Relaxed structures: R-3m PdCoO2(0001) on I4/mmm WSi2(101)

12 cells of PdCoO2(0001) on 6 of WSi2(101), with [2-1-10] along [10-1]; the film is strained by −0.3% and −1.5% in the plane and +0.6% along its normal. The learned potential PET-MAD placed the film on the substrate, for up to three pairs of terminations. DFT then relaxed up to 6 Å on each side of the interface, with the rest of the substrate held and the rest of the film rigid, and the same atoms of each slab alone.

The interface (24 Co, 48 O, 24 Pd, 48 Si and 24 W atoms), relaxed in r2SCAN+rVV10:
168
Lattice="0 8.4275 0 -9.6108 0 0 0 0 35.84" pbc="T T F"
Si -8.005 3.053 6.791
Si -4.802 3.053 6.791
Si -1.598 3.053 6.791
Si -9.607 7.267 6.791
Si -6.404 7.267 6.791
Si -3.2 7.267 6.791
W -8.007 0.613 7.736
W -4.803 0.613 7.736
W -1.599 0.613 7.736
W -9.608 4.827 7.736
W -6.405 4.827 7.736
W -3.201 4.827 7.736
Si -9.608 2.4 8.632
Si -6.405 2.4 8.632
Si -3.201 2.4 8.632
Si -8.006 6.614 8.632
Si -4.803 6.614 8.632
Si -1.599 6.614 8.632
Si -8.007 4.21 9.624
Si -4.804 4.21 9.624
Si -1.6 4.21 9.624
Si -9.609 8.424 9.624
Si -6.405 8.424 9.624
Si -3.202 8.424 9.624
W -8.009 1.793 10.654
W -4.805 1.793 10.654
W -1.602 1.793 10.654
W -6.407 6.007 10.654
W -3.203 6.007 10.654
W 0 6.007 10.654
Si -6.406 3.591 11.614
Si -3.203 3.591 11.614
Si 0.001 3.591 11.614
Si -8.008 7.804 11.614
Si -4.805 7.804 11.614
Si -1.601 7.804 11.614
Si -6.407 1.191 12.595
Si -3.188 1.187 12.615
Si -0.014 1.187 12.615
Si -8.022 5.408 12.604
Si -4.791 5.408 12.603
Si -1.601 5.404 12.616
W -6.407 7.205 13.55
W -8.032 2.997 13.567
W -4.78 2.996 13.565
W -1.601 2.986 13.621
W -3.188 7.214 13.609
W -0.013 7.214 13.609
Si -6.406 4.805 14.543
Si -8.036 0.582 14.572
Si -4.776 0.584 14.572
Si -3.179 4.792 14.616
Si -0.021 4.792 14.619
Si -1.6 0.56 14.676
Si -6.406 2.385 15.457
Si -9.591 2.384 15.629
Si -3.22 2.381 15.628
Si -8.024 6.598 15.557
Si -4.786 6.598 15.553
Si -1.602 6.632 15.671
W -6.404 8.393 16.363
W -7.964 4.151 16.469
W -4.841 4.152 16.454
W -1.601 4.167 16.556
W -9.525 8.372 16.658
W -3.291 8.373 16.67
Si -6.4 6.004 17.269
Si -7.762 1.785 17.431
Si -5.059 1.801 17.433
Si -1.598 1.712 17.474
Si -9.524 5.875 17.496
Si -3.297 5.872 17.498
Pd -1.611 0.006 19.109
Pd -6.411 0.176 19.097
Pd -6.421 2.97 19.066
Pd -8.731 4.374 19.164
Pd -4.108 4.373 19.163
Pd -1.611 5.668 19.19
Pd -8.824 7.216 19.228
Pd -4.002 7.207 19.23
Pd -8.984 1.468 19.257
Pd -3.849 1.459 19.258
Pd -1.612 3.057 19.254
Pd -6.42 5.847 19.413
O -1.611 0.145 21.29
O -6.416 0.156 21.33
O -8.826 1.58 21.345
O -4.008 1.573 21.345
O -6.412 2.981 21.318
O -1.607 2.972 21.348
O -8.812 4.367 21.34
O -4.012 4.377 21.339
O -1.606 5.784 21.32
O -8.79 7.179 21.344
O -4.03 7.176 21.346
O -6.413 5.774 21.45
Co -4.816 0.163 22.309
Co -0.004 0.161 22.297
Co -7.204 1.568 22.297
Co -2.403 1.561 22.302
Co -4.808 2.973 22.306
Co -0.002 2.973 22.317
Co -7.212 4.365 22.338
Co -2.407 4.377 22.308
Co -9.607 5.776 22.305
Co -4.799 5.775 22.344
Co -7.208 7.193 22.344
Co -2.401 7.184 22.292
O -8.015 0.179 23.282
O -3.196 0.158 23.275
O -5.606 1.568 23.278
O -0.801 1.558 23.278
O -8.008 2.958 23.285
O -3.193 2.966 23.282
O -5.596 4.362 23.298
O -0.798 4.38 23.282
O -8.016 5.777 23.299
O -3.18 5.785 23.284
O -5.595 7.194 23.3
O -0.797 7.186 23.271
Pd -8.008 0.162 25.278
Pd -3.202 0.162 25.278
Pd -5.605 1.567 25.278
Pd -0.799 1.567 25.278
Pd -8.008 2.971 25.278
Pd -3.202 2.971 25.278
Pd -5.605 4.376 25.278
Pd -0.799 4.376 25.278
Pd -8.008 5.781 25.278
Pd -3.202 5.781 25.278
Pd -5.605 7.185 25.278
Pd -0.799 7.185 25.278
O -8.009 0.164 27.241
O -3.204 0.164 27.241
O -5.607 1.569 27.241
O -0.801 1.569 27.241
O -8.009 2.973 27.241
O -3.204 2.973 27.241
O -5.607 4.378 27.241
O -0.801 4.378 27.241
O -8.009 5.782 27.241
O -3.204 5.782 27.241
O -5.607 7.187 27.241
O -0.801 7.187 27.241
Co -6.402 0.165 28.238
Co -1.596 0.165 28.238
Co -8.805 1.57 28.238
Co -3.999 1.57 28.238
Co -6.402 2.974 28.238
Co -1.596 2.974 28.238
Co -8.805 4.379 28.238
Co -3.999 4.379 28.238
Co -6.402 5.783 28.238
Co -1.596 5.783 28.238
Co -8.805 7.188 28.238
Co -3.999 7.188 28.238
O -9.601 0.166 29.114
O -4.796 0.166 29.114
O -7.199 1.571 29.114
O -2.393 1.571 29.114
O -9.601 2.975 29.114
O -4.796 2.975 29.114
O -7.199 4.38 29.114
O -2.393 4.38 29.114
O -9.601 5.784 29.114
O -4.796 5.784 29.114
O -7.199 7.189 29.114
O -2.393 7.189 29.114

The strained slab of R-3m PdCoO2(0001) alone (24 Co, 48 O and 24 Pd atoms), relaxed in r2SCAN+rVV10:
96
Lattice="0 8.4275 0 -9.6108 0 0 0 0 23.04" pbc="T T F"
Pd -6.387 0.167 6.595
Pd -1.582 0.167 6.595
Pd -8.79 1.572 6.595
Pd -3.985 1.572 6.595
Pd -6.387 2.976 6.595
Pd -1.582 2.976 6.595
Pd -8.79 4.381 6.595
Pd -3.985 4.381 6.595
Pd -6.387 5.785 6.595
Pd -1.582 5.785 6.595
Pd -8.79 7.19 6.595
Pd -3.985 7.19 6.595
O -6.409 0.164 8.65
O -1.604 0.164 8.65
O -8.812 1.568 8.65
O -4.006 1.568 8.65
O -6.409 2.973 8.65
O -1.604 2.973 8.65
O -8.812 4.378 8.65
O -4.006 4.378 8.65
O -6.409 5.782 8.65
O -1.604 5.782 8.65
O -8.812 7.187 8.65
O -4.006 7.187 8.65
Co -9.607 0.164 9.617
Co -4.801 0.164 9.617
Co -7.204 1.568 9.617
Co -2.399 1.568 9.617
Co -9.607 2.973 9.617
Co -4.801 2.973 9.617
Co -7.204 4.377 9.617
Co -2.399 4.377 9.617
Co -9.607 5.782 9.617
Co -4.801 5.782 9.617
Co -7.204 7.186 9.617
Co -2.399 7.186 9.617
O -7.998 0.164 10.591
O -3.193 0.164 10.591
O -5.596 1.568 10.591
O -0.79 1.568 10.591
O -7.998 2.973 10.591
O -3.193 2.973 10.591
O -5.596 4.377 10.591
O -0.79 4.377 10.591
O -7.998 5.782 10.591
O -3.193 5.782 10.591
O -5.596 7.186 10.591
O -0.79 7.186 10.591
Pd -7.999 0.164 12.593
Pd -3.194 0.164 12.593
Pd -5.597 1.568 12.593
Pd -0.791 1.568 12.593
Pd -7.999 2.973 12.593
Pd -3.194 2.973 12.593
Pd -5.597 4.377 12.593
Pd -0.791 4.377 12.593
Pd -7.999 5.782 12.593
Pd -3.194 5.782 12.593
Pd -5.597 7.187 12.593
Pd -0.791 7.187 12.593
O -8.001 0.165 14.556
O -3.196 0.165 14.556
O -5.599 1.57 14.556
O -0.793 1.57 14.556
O -8.001 2.975 14.556
O -3.196 2.975 14.556
O -5.599 4.379 14.556
O -0.793 4.379 14.556
O -8.001 5.784 14.556
O -3.196 5.784 14.556
O -5.599 7.188 14.556
O -0.793 7.188 14.556
Co -6.394 0.167 15.553
Co -1.588 0.167 15.553
Co -8.796 1.571 15.553
Co -3.991 1.571 15.553
Co -6.394 2.976 15.553
Co -1.588 2.976 15.553
Co -8.796 4.38 15.553
Co -3.991 4.38 15.553
Co -6.394 5.785 15.553
Co -1.588 5.785 15.553
Co -8.796 7.189 15.553
Co -3.991 7.189 15.553
O -9.593 0.167 16.43
O -4.788 0.167 16.43
O -7.191 1.572 16.43
O -2.385 1.572 16.43
O -9.593 2.977 16.43
O -4.788 2.977 16.43
O -7.191 4.381 16.43
O -2.385 4.381 16.43
O -9.593 5.786 16.43
O -4.788 5.786 16.43
O -7.191 7.19 16.43
O -2.385 7.19 16.43
